Relaxed crystal structures

MnCo3Al2 (P4/mmm), relaxed in r2SCAN:
{"group": "P4/mmm", "cell": {"a": 2.855, "c": 8.466}, "sites": [["Mn", "1a", 0, 0, 0], ["Co", "1d", 0.5, 0.5, 0.5], ["Co", "2h", 0.5, 0.5, 0.168], ["Al", "2g", 0, 0, 0.3308]]}

Co2NiGe3 (Pnma), relaxed in r2SCAN:
{"group": "Pnma", "cell": {"a": 5.306, "b": 9.867, "c": 5.984}, "sites": [["Ni", "4c", 0.0028, 0.25, 0.196], ["Co", "8d", 0.0031, 0.5834, 0.2002], ["Ge", "4c", 0.1927, 0.25, 0.5814], ["Ge", "8d", 0.1933, 0.5807, 0.5725]]}

Co2NiGe3 (Pnma), relaxed in r2SCAN:
{"group": "Pnma", "cell": {"a": 16.457, "b": 3.155, "c": 6.037}, "sites": [["Ni", "4c", 0.001, 0.25, 0.1944], ["Co", "4c", 0.3344, 0.25, 0.1955], ["Co", "4c", 0.6669, 0.25, 0.1938], ["Ge", "4c", 0.0652, 0.25, 0.5714], ["Ge", "4c", 0.3964, 0.25, 0.5688], ["Ge", "4c", 0.7307, 0.25, 0.568]]}

Co3Ge2Sb (P6/mmm), relaxed in r2SCAN:
{"group": "P6/mmm", "cell": {"a": 8.864, "c": 7.535}, "sites": [["Co", "6i", 0.5, 0, 0.2621], ["Co", "12o", 0.1669, 0.3338, 0.2437], ["Ge", "6j", 0.3469, 0, 0], ["Ge", "6k", 0.3175, 0, 0.5], ["Sb", "2e", 0, 0, 0.1893], ["Sb", "4h", "1/3", "2/3", 0.3076]]}

Co3Ge2As (Pnma), relaxed in r2SCAN:
{"group": "Pnma", "cell": {"a": 15.783, "b": 3.325, "c": 5.953}, "sites": [["Co", "4c", 0, 0.25, 0.2096], ["Co", "4c", 0.3349, 0.25, 0.201], ["Co", "4c", 0.6671, 0.25, 0.194], ["As", "4c", 0.0674, 0.25, 0.5838], ["Ge", "4c", 0.3988, 0.25, 0.5752], ["Ge", "4c", 0.7295, 0.25, 0.5719]]}

Co2NiGe3 (P212121), relaxed in r2SCAN:
{"group": "P2_12_12_1", "cell": {"a": 13.809, "b": 4.616, "c": 4.6}, "sites": [["Ni", "4a", 0.0457, 0.1367, 0.1436], ["Co", "4a", 0.3812, 0.1337, 0.1354], ["Co", "4a", 0.7112, 0.1412, 0.1304], ["Ge", "4a", 0.2772, 0.8387, 0.8472], ["Ge", "4a", 0.6164, 0.839, 0.8364], ["Ge", "4a", 0.9466, 0.8429, 0.8362]]}

Co2NiGe3 (C2/m), relaxed in r2SCAN:
{"group": "C2/m", "cell": {"a": 11.588, "b": 11.226, "c": 4.898, "beta": 100.11}, "sites": [["Co", "2a", 0, 0, 0], ["Co", "4g", 0, 0.3341, 0], ["Co", "2c", 0, 0, 0.5], ["Co", "4h", 0, 0.3315, 0.5], ["Co", "4i", 0.1967, 0, 0.3261], ["Ni", "8j", 0.1972, 0.3322, 0.3253], ["Ge", "4i", 0.4357, 0, 0.7154], ["Ge", "8j", 0.4347, 0.3343, 0.7206], ["Ge", "4i", 0.1826, 0, 0.8174], ["Ge", "8j", 0.1842, 0.3377, 0.8193]]}
